Relaxed surfaces of Pd3Cu5 (Cmmm)

Miller indices refer to the conventional cell with roughly a = 7.2 Å, b = 7.7 Å, c = 3.8 Å. A slab's termination, or an adsorbate's site, needn't be the most stable one. Unless it was free, the lattice is the bulk crystal's, which may come from another functional.

A (221) slab (20 Cu and 12 Pd atoms), relaxed in RPBE:
32
Lattice="5.3121 0 0 0.4746 9.4535 0 0 0 20.9397" pbc="T T F"
Pd 0.411 6.223 7.147
Pd 1.927 8.629 7.141
Cu 0.185 1.508 7.233
Pd 4.24 3.822 7.21
Cu 1.617 3.875 7.231
Cu 3.046 6.201 7.243
Cu 4.536 8.616 7.231
Cu 2.868 1.492 7.274
Cu 0.24 4.736 9.343
Cu 1.648 7.086 9.331
Pd 1.503 2.388 9.362
Cu 4.123 2.382 9.378
Cu 2.898 4.725 9.39
Pd 4.271 7.052 9.426
Cu 3.097 9.428 9.374
Pd 5.762 9.446 9.382
Pd 1.516 5.648 11.513
Cu 2.889 7.975 11.549
Cu 1.189 0.864 11.562
Pd 3.809 0.858 11.578
Cu 2.689 3.272 11.566
Pd 5.337 3.253 11.557
Cu 4.138 5.614 11.609
Cu 5.546 7.964 11.596
Cu 5.127 1.738 13.707
Cu 2.444 1.754 13.665
Cu 1.25 4.084 13.708
Cu 2.741 6.498 13.697
Cu 4.17 8.824 13.708
Pd 1.547 8.877 13.729
Pd 3.86 4.071 13.799
Pd 5.376 6.477 13.793

A (221) slab with H added as an adsorbate (20 Cu, 1 H and 12 Pd atoms), relaxed in RPBE with the first 16 atoms held:
33
Lattice="5.3121 0 0 0.4746 9.4535 0 0 0 20.9397" pbc="T T F"
Pd 0.411 6.223 5.897
Pd 1.927 8.629 5.891
Cu 0.185 1.508 5.983
Cu 2.868 1.492 6.024
Pd 4.24 3.822 5.96
Cu 1.617 3.875 5.981
Cu 3.046 6.201 5.993
Cu 4.536 8.616 5.981
Pd 1.503 2.388 8.112
Cu 4.123 2.382 8.128
Cu 0.24 4.736 8.093
Cu 2.898 4.725 8.14
Cu 1.648 7.086 8.081
Cu 3.097 9.428 8.124
Pd 5.762 9.446 8.132
Pd 4.271 7.052 8.176
Cu 1.165 0.868 10.311
Pd 3.777 0.85 10.325
Cu 2.661 3.275 10.309
Pd 5.308 3.254 10.296
Pd 1.479 5.649 10.257
Cu 4.102 5.611 10.35
Cu 2.872 7.976 10.303
Cu 5.53 7.964 10.348
Cu 2.41 1.757 12.396
Cu 5.097 1.764 12.445
Cu 1.208 4.09 12.445
Cu 2.674 6.484 12.44
Pd 3.82 4.076 12.53
Pd 1.515 8.894 12.507
Cu 4.13 8.853 12.486
Pd 5.307 6.477 12.578
H 5.475 8.059 13.376

A (221) slab with H added as an adsorbate (20 Cu, 1 H and 12 Pd atoms), relaxed in RPBE with the first 16 atoms held:
33
Lattice="5.3121 0 0 0.4746 9.4535 0 0 0 20.9397" pbc="T T F"
Pd 0.411 6.223 5.897
Pd 1.927 8.629 5.891
Cu 0.185 1.508 5.983
Cu 2.868 1.492 6.024
Pd 4.24 3.822 5.96
Cu 1.617 3.875 5.981
Cu 3.046 6.201 5.993
Cu 4.536 8.616 5.981
Pd 1.503 2.388 8.112
Cu 4.123 2.382 8.128
Cu 0.24 4.736 8.093
Cu 2.898 4.725 8.14
Cu 1.648 7.086 8.081
Cu 3.097 9.428 8.124
Pd 5.762 9.446 8.132
Pd 4.271 7.052 8.176
Cu 1.166 0.873 10.313
Pd 3.785 0.85 10.32
Cu 2.659 3.266 10.31
Pd 5.303 3.257 10.292
Pd 1.491 5.646 10.261
Cu 2.876 7.971 10.296
Cu 4.108 5.618 10.36
Cu 5.53 7.962 10.356
Cu 2.427 1.737 12.401
Cu 5.114 1.733 12.434
Cu 1.22 4.044 12.444
Pd 3.831 4.058 12.528
Cu 2.721 6.472 12.472
Cu 4.176 8.83 12.452
Pd 1.546 8.876 12.502
Pd 5.343 6.438 12.581
H 1.38 7.297 13.341

A (221) slab with H added as an adsorbate (20 Cu, 1 H and 12 Pd atoms), relaxed in RPBE with the first 16 atoms held:
33
Lattice="5.3121 0 0 0.4746 9.4535 0 0 0 20.9397" pbc="T T F"
Pd 0.411 6.223 5.897
Pd 1.927 8.629 5.891
Cu 0.185 1.508 5.983
Cu 2.868 1.492 6.024
Pd 4.24 3.822 5.96
Cu 1.617 3.875 5.981
Cu 3.046 6.201 5.993
Cu 4.536 8.616 5.981
Pd 1.503 2.388 8.112
Cu 4.123 2.382 8.128
Cu 0.24 4.736 8.093
Cu 2.898 4.725 8.14
Cu 1.648 7.086 8.081
Cu 3.097 9.428 8.124
Pd 5.762 9.446 8.132
Pd 4.271 7.052 8.176
Cu 1.154 0.878 10.318
Pd 3.77 0.863 10.325
Cu 2.668 3.279 10.307
Pd 5.311 3.264 10.312
Pd 1.48 5.645 10.258
Cu 2.856 7.977 10.285
Cu 5.513 7.968 10.338
Cu 4.104 5.612 10.35
Cu 5.063 1.717 12.448
Cu 2.702 6.513 12.429
Cu 4.12 8.822 12.444
Cu 2.386 1.751 12.454
Cu 1.188 4.065 12.5
Pd 5.33 6.462 12.512
Pd 1.497 8.869 12.458
Pd 3.809 4.07 12.587
H 2.459 3.257 13.396

A (221) slab with S added as an adsorbate (20 Cu, 12 Pd and 1 S atoms), relaxed in RPBE with the first 16 atoms held:
33
Lattice="5.3121 0 0 0.4746 9.4535 0 0 0 20.9397" pbc="T T F"
Pd 0.411 6.223 5.897
Pd 1.927 8.629 5.891
Cu 0.185 1.508 5.983
Cu 2.868 1.492 6.024
Pd 4.24 3.822 5.96
Cu 1.617 3.875 5.981
Cu 3.046 6.201 5.993
Cu 4.536 8.616 5.981
Pd 1.503 2.388 8.112
Cu 4.123 2.382 8.128
Cu 0.24 4.736 8.093
Cu 2.898 4.725 8.14
Cu 1.648 7.086 8.081
Cu 3.097 9.428 8.124
Pd 5.762 9.446 8.132
Pd 4.271 7.052 8.176
Cu 1.157 0.895 10.302
Pd 3.784 0.87 10.303
Cu 2.647 3.274 10.311
Pd 5.277 3.274 10.309
Pd 1.536 5.649 10.266
Cu 2.882 8.001 10.275
Cu 4.177 5.657 10.396
Cu 5.538 7.958 10.367
Cu 2.436 1.74 12.395
Cu 5.053 1.729 12.434
Cu 2.943 6.693 12.444
Cu 4.248 8.859 12.44
Cu 1.069 3.907 12.505
Pd 1.583 8.94 12.462
Pd 3.728 4.106 12.594
Pd 5.564 6.467 12.681
S 2.039 5.298 13.92

A (221) slab with S added as an adsorbate (20 Cu, 12 Pd and 1 S atoms), relaxed in RPBE with the first 16 atoms held:
33
Lattice="5.3121 0 0 0.4746 9.4535 0 0 0 20.9397" pbc="T T F"
Pd 0.411 6.223 5.897
Pd 1.927 8.629 5.891
Cu 0.185 1.508 5.983
Cu 2.868 1.492 6.024
Pd 4.24 3.822 5.96
Cu 1.617 3.875 5.981
Cu 3.046 6.201 5.993
Cu 4.536 8.616 5.981
Pd 1.503 2.388 8.112
Cu 4.123 2.382 8.128
Cu 0.24 4.736 8.093
Cu 2.898 4.725 8.14
Cu 1.648 7.086 8.081
Cu 3.097 9.428 8.124
Pd 5.762 9.446 8.132
Pd 4.271 7.052 8.176
Pd 1.511 5.662 10.237
Cu 1.141 0.847 10.311
Pd 3.73 0.88 10.329
Pd 5.369 3.236 10.324
Cu 2.734 3.31 10.347
Cu 2.869 7.972 10.28
Cu 5.518 7.978 10.327
Cu 4.138 5.584 10.374
Cu 1.477 4.285 12.443
Cu 2.801 6.481 12.414
Cu 4.13 8.785 12.426
Cu 4.917 1.536 12.483
Cu 2.284 1.794 12.495
Pd 5.401 6.522 12.518
Pd 1.549 8.822 12.459
Pd 4.083 4.038 12.699
S 0.676 2.833 13.908
